Relaxed structures from a DFT study of an O vacancy near the interface of SiO2 on Si(001) (model 2)

They can include metastable forms and reference structures, such as a clean host or a free molecule. Learned potentials proposed many of the starting structures, and made any amorphous part.

A reaction's end (H8O84Si167), relaxed in r2SCAN:
259
Lattice="12.1738 0 0 0 12.1738 0 0.0833 -0.0539 29.9199" pbc="T T T"
H 12.132 8.167 0.043
Si 9.072 6.945 0.178
Si 7.037 10.743 0.536
Si 4.133 5.249 0.631
O 7.855 7.921 0.652
Si 0.933 0.411 0.823
O 8.618 5.559 0.887
O 3.879 6.795 1.039
H 3.521 1.234 1.094
Si 10.075 3.011 1.095
Si 11.165 7.751 1.075
O 2.041 11.419 1.136
Si 4.907 1.758 1.202
Si 0.041 4.1 1.204
Si 10.909 11.645 1.261
Si 7.319 8.832 1.93
O 2.984 9.093 1.873
Si 6.143 0.051 2.203
Si 8.737 4.596 2.213
Si 1.133 2.336 2.3
Si 4.74 3.76 2.348
Si 3.543 7.642 2.398
Si 2.51 10.557 2.446
Si 9.918 1.15 2.483
Si 12.054 6.066 2.453
Si 10.991 9.648 2.456
Si 6.739 4.27 3.522
Si 5.585 7.994 3.499
Si 7.922 0.659 3.633
Si 9.029 9.181 3.615
Si 4.349 11.491 3.609
Si 2.962 3.007 3.671
Si 1.796 6.672 3.694
Si 10.269 5.459 3.81
Si 0.632 10.216 3.822
Si 11.643 1.812 3.877
Si 6.121 6.117 4.892
Si 3.672 1.16 4.971
Si 7.298 2.474 4.988
Si 2.384 4.833 5.046
Si 9.631 7.343 5.043
Si 4.932 9.707 5.011
Si 8.483 10.986 5.014
Si 0.042 12.1 5.127
Si 10.958 3.654 5.157
Si 1.215 8.422 5.163
Si 4.281 5.469 6.308
Si 1.887 0.556 6.417
Si 5.477 1.82 6.354
Si 9.099 3.028 6.43
Si 7.846 6.693 6.404
Si 11.492 7.88 6.431
Si 3.095 9.084 6.402
Si 6.695 10.349 6.406
Si 10.326 11.533 6.404
Si 0.606 4.265 6.483
Si 6.081 -0.002 7.746
Si 4.864 3.648 7.722
Si 3.666 7.259 7.747
Si 9.724 1.184 7.767
Si 1.235 2.39 7.772
Si 8.482 4.864 7.774
Si 12.128 6.081 7.819
Si 7.263 8.517 7.772
Si 10.924 9.719 7.784
Si 2.471 10.909 7.774
Si 7.905 0.572 9.121
Si 11.57 1.768 9.125
Si 3.049 3.025 9.124
Si 6.666 4.239 9.137
Si 1.817 6.705 9.125
Si 5.447 7.9 9.14
Si 9.092 9.107 9.129
Si 0.609 10.32 9.118
Si 4.275 11.552 9.131
Si 10.305 5.451 9.16
Si 3.645 1.185 10.501
Si 7.266 2.377 10.476
Si 10.929 3.59 10.475
Si 2.418 4.864 10.465
Si 6.073 6.086 10.496
Si 9.709 7.305 10.499
Si 1.209 8.523 10.517
Si 4.841 9.731 10.507
Si 8.501 10.927 10.501
Si 12.178 12.118 10.516
Si 9.098 2.951 11.821
Si 0.584 4.239 11.807
Si 4.237 5.474 11.837
Si 1.838 0.544 11.89
Si 5.459 1.775 11.878
Si 7.894 6.716 11.863
Si 11.529 7.923 11.865
Si 3.016 9.162 11.899
Si 6.664 10.345 11.854
Si 10.346 11.479 11.873
Si 8.487 4.815 13.109
Si 9.687 1.112 13.201
Si 1.233 2.423 13.152
Si 4.866 3.643 13.182
Si 12.102 6.06 13.154
Si 3.639 7.309 13.193
Si 7.321 8.579 13.236
Si 10.962 9.7 13.336
Si 5.988 12.101 13.275
Si 2.398 10.924 13.382
Si 11.573 1.765 14.441
Si 3.06 3.016 14.529
Si 6.704 4.263 14.517
Si 10.259 5.412 14.493
Si 1.75 6.71 14.457
Si 5.488 7.938 14.536
Si 7.843 0.479 14.577
Si 9.114 9.144 14.711
Si 0.565 10.319 14.807
Si 4.224 11.499 14.793
Si 7.344 2.41 15.789
Si 10.956 3.559 15.777
Si 2.497 4.93 15.751
Si 6.307 6.174 15.843
Si 9.357 7.097 15.895
Si 12.111 0.135 16.029
Si 3.616 1.282 16.03
Si 1.105 8.329 16.063
Si 4.831 9.554 16.137
Si 8.48 10.969 16.155
O 7.828 6.63 16.456
Si 0.58 4.373 17.029
Si 9.272 2.602 17.115
Si 4.18 5.989 17.073
Si 5.56 1.986 17.209
Si 11.41 7.223 17.2
Si 10.062 0.294 17.252
Si 3.199 8.2 17.336
Si 1.712 0.916 17.406
Si 6.745 9.95 17.534
O 12.034 5.761 17.559
O 5.359 3.352 18.071
H 2.118 11.916 18.22
O 6.083 0.878 18.273
O 8.932 3.427 18.519
Si 1.387 2.967 18.716
Si 4.231 4.329 18.719
O 11.252 7.783 18.725
O 3.051 8.56 18.939
O 10.109 10.111 18.967
Si 6.113 11.623 19.012
O 2.957 3.371 19.054
Si 7.186 8.421 19.394
Si 10.591 11.611 19.358
H 0.908 6.205 19.531
O 6.236 7.081 19.471
O 1.73 5.704 19.59
O 8.759 7.994 19.627
Si 10.239 8.649 19.616
O 4.643 11.356 19.64
O 12.166 11.648 19.805
Si 9.046 3.222 20.122
O 4.822 4.89 20.123
O 7.192 11.711 20.225
O 10.619 2.968 20.416
H 1.882 5.581 20.533
Si 2.999 8.344 20.543
O 8.18 1.938 20.554
Si 5.383 6.312 20.64
H 6.783 9.217 20.578
O 9.776 12.058 20.693
O 2.436 -0.019 20.762
Si 12.206 2.892 20.752
Si 8.279 0.405 21.039
O 8.44 4.455 20.997
O 4.084 7.223 21.034
O 1.467 8.068 21.009
O 10.989 8.836 21.033
Si 3.768 11.257 20.985
Si 0.854 -0.014 21.093
O 3.394 9.721 21.272
O 0.375 1.478 21.482
O 11.725 6.534 21.815
Si 12.213 8.071 21.774
O 0.277 4.034 21.891
O 6.391 5.931 21.863
O 4.639 11.748 22.245
Si 7.441 4.75 22.26
O 0.665 11.175 22.339
H 8.044 0.281 22.479
O 6.687 3.373 22.696
Si 12.061 5.308 22.802
O 0.162 8.778 23.226
O 8.286 5.221 23.568
O 1.181 5.753 23.648
Si 0.078 10.36 23.586
O 4.989 1.621 23.737
Si 4.643 0.052 23.78
O 10.727 10.853 23.802
O 10.866 5.147 23.857
Si 6.161 2.664 24.058
O 3.185 11.965 24.43
Si 9.482 4.77 24.57
O 9.564 3.164 24.749
O 5.745 11.459 24.662
O 7.341 1.86 24.839
O 8.228 10.656 24.772
O 5.592 6.403 24.904
O 6.327 8.92 24.921
O 0.981 10.622 24.908
O 5.544 3.804 25.008
O 3.247 5.219 24.984
Si 9.739 11.124 25.049
Si 1.659 5.393 25.139
O 9.666 0.553 25.307
Si 6.749 10.418 25.352
Si 8.831 1.928 25.476
Si 4.762 5.126 25.453
Si 2.431 11.039 25.511
O 0.982 3.97 25.567
Si 6.069 7.629 25.838
O 3.331 9.739 25.866
O 9.293 5.492 26.019
O 1.27 6.614 26.14
O 10.33 10.173 26.214
O 2.947 2.503 26.504
O 7.423 7.251 26.637
Si 1.401 2.916 26.735
O 0.487 1.553 26.798
O 4.898 7.933 26.912
O 2.219 11.792 26.925
O 6.699 10.533 26.986
O 8.746 2.262 27.05
O 4.767 5.167 27.071
H 3.64 2.626 27.161
Si 8.326 6.04 27.21
Si 3.755 9.009 27.26
Si 1.111 7.422 27.543
O 12.042 8.501 27.472
Si 11.157 9.875 27.559
Si 0.932 0.241 27.675
O 7.342 4.833 27.693
O 12.046 11.207 27.83
O 2.452 8.279 27.878
O 5.486 2.923 28.05
O 1.16 3.694 28.115
Si 5.811 4.521 28.107
O 5.532 0.3 28.253
O 4.428 10.063 28.306
Si 5.848 10.87 28.355
O 9.294 0.156 28.487
O 9.163 6.608 28.483
Si 8.883 1.723 28.552
O 0.942 6.274 28.691
O 10.034 9.793 28.751
Si 5.882 1.683 29.033
O 1.264 0.762 29.175
O 7.472 1.814 29.331
Si 1.331 4.787 29.272
O 9.897 2.645 29.404
O 5.517 5.134 29.568
Si 9.406 11.093 29.574
O 2.905 4.722 29.716

A reaction's end (H8O84Si167), relaxed in r2SCAN:
259
Lattice="12.1738 0 0 0 12.1738 0 0.0833 -0.0539 29.9199" pbc="T T T"
H 12.084 8.18 0.056
Si 9.04 6.961 0.254
Si 7.012 10.757 0.552
Si 4.035 5.24 0.684
O 7.823 7.96 0.667
Si 0.912 0.419 0.835
O 8.553 5.606 0.991
H 3.51 1.22 1.129
Si 10.024 3.013 1.104
O 3.799 6.794 1.058
Si 11.142 7.759 1.108
O 2.022 11.428 1.143
Si 4.892 1.756 1.23
Si 12.157 4.096 1.232
Si 10.889 11.647 1.259
O 2.96 9.1 1.885
Si 7.291 8.854 1.954
Si 6.129 0.054 2.221
Si 1.108 2.339 2.307
Si 8.703 4.584 2.259
Si 4.705 3.755 2.376
Si 3.507 7.649 2.417
Si 9.897 1.148 2.486
Si 12.03 6.066 2.473
Si 10.973 9.66 2.47
Si 2.492 10.565 2.453
Si 6.708 4.258 3.543
Si 5.563 7.989 3.499
Si 7.912 0.651 3.641
Si 9.015 9.181 3.624
Si 4.335 11.487 3.613
Si 2.935 2.993 3.686
Si 1.775 6.666 3.709
Si 10.256 5.445 3.834
Si 0.619 10.218 3.827
Si 11.625 1.804 3.879
Si 6.109 6.116 4.892
Si 3.661 1.15 4.975
Si 7.288 2.463 4.994
Si 9.62 7.339 5.043
Si 4.921 9.701 5.008
Si 8.477 10.983 5.018
Si 2.374 4.826 5.051
Si 0.035 12.097 5.128
Si 10.957 3.642 5.164
Si 1.205 8.421 5.164
Si 5.472 1.809 6.35
Si 4.276 5.461 6.302
Si 1.883 0.544 6.415
Si 9.095 3.016 6.423
Si 7.839 6.686 6.396
Si 11.489 7.868 6.422
Si 3.091 9.075 6.394
Si 6.69 10.34 6.395
Si 10.325 11.522 6.397
Si 0.606 4.25 6.486
Si 6.086 -0.012 7.73
Si 4.87 3.64 7.709
Si 3.668 7.251 7.733
Si 9.731 1.174 7.752
Si 1.243 2.378 7.767
Si 8.485 4.856 7.755
Si 12.131 6.071 7.807
Si 7.267 8.511 7.754
Si 10.933 9.706 7.766
Si 2.478 10.898 7.765
Si 7.917 0.555 9.095
Si 11.578 1.751 9.108
Si 3.062 3.011 9.109
Si 6.677 4.229 9.115
Si 10.309 5.434 9.138
Si 1.824 6.69 9.105
Si 5.456 7.891 9.115
Si 9.107 9.086 9.099
Si 0.618 10.304 9.097
Si 4.289 11.54 9.111
Si 7.288 2.364 10.441
Si 10.941 3.575 10.446
Si 2.438 4.853 10.439
Si 3.668 1.171 10.477
Si 6.092 6.081 10.465
Si 9.719 7.286 10.47
Si 1.223 8.508 10.488
Si 4.869 9.722 10.478
Si 8.535 10.908 10.458
Si 12.195 12.101 10.491
Si 5.493 1.756 11.839
Si 9.115 2.931 11.79
Si 0.601 4.223 11.766
Si 4.265 5.465 11.799
Si 7.91 6.699 11.838
Si 11.541 7.903 11.824
Si 6.718 10.313 11.805
Si 10.366 11.458 11.843
Si 1.86 0.523 11.854
Si 3.041 9.148 11.851
Si 1.257 2.406 13.1
Si 4.911 3.632 13.129
Si 8.499 4.792 13.073
Si 12.125 6.044 13.104
Si 3.675 7.306 13.144
Si 9.716 1.095 13.165
Si 7.363 8.564 13.214
Si 6.068 12.072 13.202
Si 10.976 9.672 13.297
Si 2.428 10.899 13.332
Si 11.605 1.747 14.392
Si 3.101 3 14.444
Si 10.278 5.399 14.432
Si 1.782 6.704 14.384
Si 6.734 4.231 14.499
Si 5.525 7.919 14.497
Si 7.888 0.464 14.553
Si 9.151 9.123 14.709
Si 0.587 10.278 14.744
Si 4.316 11.438 14.669
Si 10.98 3.555 15.707
Si 2.546 4.926 15.653
Si 3.762 1.223 15.839
Si 7.407 2.39 15.786
Si 6.349 6.157 15.802
Si 12.154 0.092 15.948
Si 9.406 7.057 15.871
Si 1.122 8.295 16.007
Si 4.865 9.54 16.086
Si 8.522 10.968 16.146
O 7.867 6.602 16.422
Si 0.634 4.353 16.901
Si 4.205 5.996 16.996
Si 1.905 0.775 17.139
Si 9.341 2.603 17.1
Si 10.124 0.304 17.225
Si 5.592 1.967 17.16
Si 11.47 7.149 17.186
Si 3.208 8.193 17.264
Si 6.746 9.975 17.507
O 12.16 5.716 17.576
O 5.375 3.358 17.981
H 2.242 11.847 18.084
O 5.966 0.872 18.293
Si 1.558 2.777 18.318
O 9.037 3.418 18.517
Si 4.26 4.34 18.639
O 11.241 7.737 18.679
O 2.952 3.418 18.93
O 3.015 8.508 18.872
O 10.36 10.165 18.937
Si 6.038 11.606 19.008
H 0.651 2.188 19.306
O 6.313 7.076 19.426
Si 7.199 8.461 19.363
Si 10.644 11.706 19.361
O 8.793 8.143 19.588
Si 10.315 8.691 19.567
O 4.586 11.285 19.657
O 12.173 11.944 19.877
O 4.837 4.921 20.04
Si 9.01 3.208 20.127
O 7.117 11.699 20.22
O 0.704 4.224 20.422
O 8.09 1.932 20.469
H 0.473 5.159 20.476
Si 2.956 8.309 20.478
O 10.533 2.899 20.57
Si 5.41 6.335 20.578
H 6.744 9.221 20.55
O 9.705 12.049 20.645
O 2.455 0.121 20.813
O 1.47 7.802 20.912
Si 8.216 0.411 20.994
O 8.384 4.461 20.954
O 4.142 7.293 20.955
O 11.058 8.796 20.991
Si 3.683 11.247 20.991
Si 0.877 0.257 21.16
O 3.135 9.742 21.194
Si 11.952 3.191 21.284
O 0.523 1.784 21.575
Si 0.087 8.018 21.741
O 6.373 5.95 21.835
O 11.655 6.526 21.967
Si 7.421 4.77 22.24
O 4.588 11.603 22.276
H 8.007 0.317 22.441
O 0.609 11.443 22.394
O 6.657 3.403 22.678
O 11.649 3.946 22.679
O 0.328 8.895 23.084
Si 11.827 5.466 23.175
O 8.291 5.241 23.527
Si 0.09 10.442 23.531
O 5.064 1.548 23.674
O 1.115 5.789 23.75
Si 4.645 -0.001 23.782
O 10.699 10.786 23.771
Si 6.173 2.651 24.03
O 10.735 5.686 24.327
O 3.186 12.006 24.46
Si 9.377 4.902 24.688
O 5.718 11.394 24.689
O 7.406 1.914 24.789
O 9.612 3.293 24.779
O 8.221 10.706 24.805
O 0.948 10.688 24.89
O 5.501 3.745 25.002
O 3.258 5.237 24.965
O 5.657 6.349 24.966
O 6.38 8.876 25.009
Si 9.747 11.163 25.022
O 9.72 0.612 25.202
Si 1.679 5.407 25.203
Si 8.896 1.994 25.431
Si 6.758 10.4 25.396
Si 4.764 5.09 25.463
Si 2.393 11.083 25.516
O 0.989 3.986 25.609
Si 6.008 7.607 25.922
O 3.252 9.762 25.881
O 8.992 5.488 26.13
O 1.323 6.621 26.22
O 10.333 10.255 26.221
O 2.908 2.517 26.577
O 0.438 1.565 26.827
Si 1.36 2.924 26.782
O 7.238 7.264 26.913
O 4.727 7.896 26.855
O 2.188 11.827 26.935
O 8.784 2.259 27.019
O 6.7 10.537 27.026
O 4.726 5.13 27.081
H 3.597 2.597 27.246
Si 3.669 9.025 27.271
Si 8.167 6.035 27.388
O 11.983 8.499 27.471
Si 1.068 7.444 27.595
Si 11.129 9.894 27.567
Si 0.902 0.255 27.699
O 7.259 4.782 27.88
O 12.042 11.201 27.881
O 2.37 8.349 27.951
O 5.361 2.895 28.097
O 1.071 3.707 28.149
Si 5.706 4.485 28.174
O 5.47 0.279 28.277
O 4.414 10.036 28.307
Si 5.821 10.857 28.378
O 9.275 0.168 28.491
Si 8.859 1.735 28.529
O 9.124 6.581 28.575
O 0.884 6.294 28.741
O 9.993 9.803 28.746
Si 5.833 1.659 29.05
O 1.247 0.785 29.193
O 7.428 1.821 29.269
Si 1.249 4.795 29.306
O 9.845 2.66 29.413
O 5.401 5.123 29.614
Si 9.377 11.103 29.575
O 2.815 4.704 29.769

A reaction's end (H8O84Si167), relaxed in HSE06:
259
Lattice="12.1738 0 0 0 12.1738 0 0.0833 -0.0539 29.9199" pbc="T T T"
H 12.102 8.137 0.061
Si 9.046 6.929 0.218
Si 7.037 10.729 0.555
Si 4.121 5.244 0.659
O 7.833 7.903 0.695
Si 0.927 0.399 0.848
O 8.604 5.547 0.931
Si 10.057 3 1.117
O 3.903 6.79 1.078
Si 11.142 7.736 1.102
H 3.515 1.217 1.163
Si 4.904 1.74 1.234
Si 0.018 4.091 1.226
O 2.04 11.42 1.168
Si 10.911 11.63 1.296
O 2.983 9.089 1.897
Si 7.31 8.83 1.96
Si 6.149 0.038 2.223
Si 8.733 4.584 2.249
Si 1.124 2.333 2.311
Si 4.742 3.75 2.364
Si 3.544 7.642 2.422
Si 9.917 1.141 2.504
Si 12.042 6.058 2.475
Si 10.989 9.634 2.483
Si 2.511 10.551 2.468
Si 6.733 4.265 3.544
Si 5.582 8.001 3.524
Si 7.922 0.655 3.65
Si 9.025 9.18 3.635
Si 4.352 11.487 3.623
Si 2.957 3.003 3.678
Si 1.789 6.671 3.705
Si 10.265 5.455 3.834
Si 0.631 10.211 3.839
Si 11.641 1.811 3.889
Si 6.121 6.12 4.902
Si 3.672 1.16 4.974
Si 7.297 2.472 5
Si 2.383 4.833 5.05
Si 4.931 9.711 5.03
Si 8.483 10.988 5.027
Si 9.628 7.345 5.056
Si 0.04 12.099 5.134
Si 10.96 3.652 5.169
Si 1.215 8.419 5.176
Si 4.279 5.475 6.308
Si 1.886 0.562 6.416
Si 5.475 1.824 6.356
Si 9.099 3.031 6.434
Si 7.843 6.698 6.412
Si 11.49 7.885 6.438
Si 3.093 9.09 6.409
Si 6.696 10.356 6.414
Si 10.326 11.536 6.409
Si 0.608 4.27 6.487
Si 6.081 0.007 7.744
Si 4.867 3.656 7.716
Si 3.667 7.266 7.745
Si 9.725 1.189 7.765
Si 1.238 2.396 7.768
Si 8.485 4.87 7.771
Si 12.128 6.087 7.818
Si 7.265 8.526 7.774
Si 10.924 9.725 7.786
Si 2.469 10.918 7.773
Si 7.905 0.582 9.113
Si 11.571 1.779 9.115
Si 3.053 3.037 9.113
Si 6.669 4.248 9.127
Si 1.817 6.716 9.116
Si 5.447 7.913 9.132
Si 9.092 9.119 9.129
Si 0.607 10.334 9.113
Si 4.275 11.566 9.122
Si 10.303 5.464 9.155
Si 2.423 4.876 10.448
Si 3.65 1.202 10.487
Si 7.268 2.387 10.464
Si 10.926 3.601 10.457
Si 6.081 6.099 10.476
Si 9.711 7.319 10.494
Si 1.211 8.536 10.501
Si 4.843 9.748 10.491
Si 8.503 10.944 10.493
Si 12.177 12.135 10.506
Si 9.099 2.961 11.803
Si 0.583 4.256 11.777
Si 4.249 5.488 11.809
Si 11.534 7.949 11.85
Si 6.662 10.369 11.838
Si 1.842 0.566 11.866
Si 5.462 1.79 11.864
Si 7.892 6.732 11.851
Si 3.018 9.178 11.873
Si 10.343 11.506 11.865
Si 1.226 2.445 13.119
Si 8.479 4.821 13.082
Si 12.11 6.079 13.118
Si 9.682 1.137 13.199
Si 4.873 3.663 13.158
Si 3.663 7.327 13.152
Si 7.326 8.607 13.211
Si 10.97 9.733 13.32
Si 2.403 10.946 13.343
Si 5.992 12.121 13.263
Si 11.576 1.797 14.424
Si 10.258 5.432 14.439
Si 1.775 6.727 14.395
Si 3.052 3.043 14.48
Si 6.707 4.269 14.505
Si 5.497 7.967 14.511
Si 7.837 0.51 14.576
Si 9.115 9.184 14.68
Si 0.581 10.374 14.775
Si 4.219 11.504 14.76
Si 10.941 3.596 15.74
Si 2.51 4.959 15.707
Si 7.318 2.426 15.812
Si 6.338 6.204 15.798
Si 9.377 7.125 15.823
Si 12.122 0.187 16.027
Si 3.586 1.294 15.957
Si 1.157 8.37 15.966
Si 4.852 9.579 16.12
Si 8.491 11.001 16.141
O 7.856 6.659 16.399
Si 0.569 4.443 16.965
Si 4.204 6.029 17.014
Si 9.274 2.623 17.093
Si 11.46 7.318 17.067
Si 10.069 0.33 17.239
Si 5.479 1.973 17.175
Si 3.213 8.216 17.285
Si 1.716 1.023 17.393
O 12.083 5.862 17.519
Si 6.766 9.98 17.519
O 5.15 3.307 18.032
O 5.916 0.852 18.254
H 2.115 12.058 18.254
O 8.98 3.439 18.49
O 11.306 8.013 18.519
Si 1.323 3.086 18.707
Si 4.197 4.419 18.707
O 3.025 8.474 18.903
H 11.108 5.505 18.983
O 10.083 10.227 19.014
Si 6.071 11.618 19.01
O 2.786 3.739 19.142
Si 7.267 8.459 19.371
Si 10.56 11.725 19.393
O 6.323 7.125 19.486
O 8.842 8.033 19.537
Si 10.298 8.731 19.526
O 10.469 5.325 19.684
O 4.64 11.225 19.661
O 12.131 11.78 19.84
Si 9.098 3.278 20.102
O 4.939 4.915 20.053
O 7.142 11.785 20.21
O 8.116 2.021 20.437
H 10.751 5.838 20.448
O 10.587 2.732 20.468
Si 2.995 8.257 20.507
Si 5.466 6.325 20.625
H 6.916 9.274 20.556
O 9.71 -0.031 20.706
O 2.447 12.113 20.74
Si 12.165 2.925 20.754
O 1.496 7.818 20.949
O 11.099 8.811 20.921
Si 8.214 0.523 20.998
O 4.147 7.213 20.987
Si 3.736 11.17 20.987
Si 0.879 0.06 21.105
O 8.475 4.429 21.073
O 3.265 9.656 21.246
O 0.543 1.583 21.484
Si 0.091 8.034 21.724
O 0.157 4.082 21.878
O 6.43 5.925 21.87
O 11.622 6.569 21.931
Si 7.453 4.728 22.295
O 4.595 11.616 22.267
H 7.962 0.434 22.439
O 0.635 11.297 22.373
O 6.669 3.369 22.716
Si 12.021 5.311 22.86
O 0.273 8.83 23.116
O 8.275 5.189 23.621
Si 0.1 10.379 23.564
O 5.021 1.544 23.677
O 1.161 5.724 23.676
Si 4.65 -0.014 23.778
O 10.73 10.778 23.82
O 10.857 5.131 23.941
Si 6.141 2.626 24.053
O 3.208 11.949 24.472
Si 9.466 4.741 24.625
O 5.759 11.402 24.655
O 9.556 3.136 24.791
O 8.232 10.59 24.79
O 7.324 1.854 24.856
O 5.59 6.345 24.921
O 6.326 8.867 24.948
O 0.994 10.611 24.895
O 5.461 3.735 24.995
O 3.221 5.22 25.02
Si 9.736 11.081 25.054
Si 1.635 5.38 25.17
O 9.639 0.513 25.283
Si 6.75 10.366 25.366
Si 8.816 1.89 25.487
Si 4.739 5.08 25.461
Si 2.427 11.025 25.529
O 0.969 3.959 25.611
Si 6.05 7.575 25.857
O 3.313 9.723 25.898
O 9.269 5.457 26.074
O 1.237 6.604 26.16
O 10.326 10.167 26.244
O 2.923 2.465 26.53
O 7.388 7.201 26.68
O 0.469 1.545 26.841
Si 1.389 2.9 26.77
O 4.862 7.887 26.906
O 2.194 11.777 26.937
O 6.686 10.507 26.997
O 8.735 2.199 27.066
O 4.766 5.116 27.076
H 3.627 2.607 27.167
Si 8.299 6.003 27.257
Si 3.741 8.974 27.276
O 12.031 8.493 27.501
Si 1.09 7.408 27.562
Si 11.148 9.866 27.587
Si 0.92 0.226 27.701
O 7.326 4.79 27.738
O 2.438 8.252 27.895
O 12.037 11.192 27.86
O 5.459 2.886 28.084
Si 5.792 4.48 28.13
O 1.176 3.678 28.152
O 5.503 0.258 28.285
O 4.437 10.007 28.327
Si 5.842 10.834 28.37
O 9.303 0.141 28.537
O 9.128 6.585 28.527
Si 8.865 1.697 28.576
O 0.917 6.26 28.708
O 10.032 9.782 28.782
Si 5.858 1.641 29.055
O 1.256 0.738 29.201
O 7.447 1.767 29.34
Si 1.311 4.782 29.299
O 9.853 2.643 29.432
O 5.483 5.109 29.578
Si 9.409 11.076 29.611
O 2.87 4.739 29.78
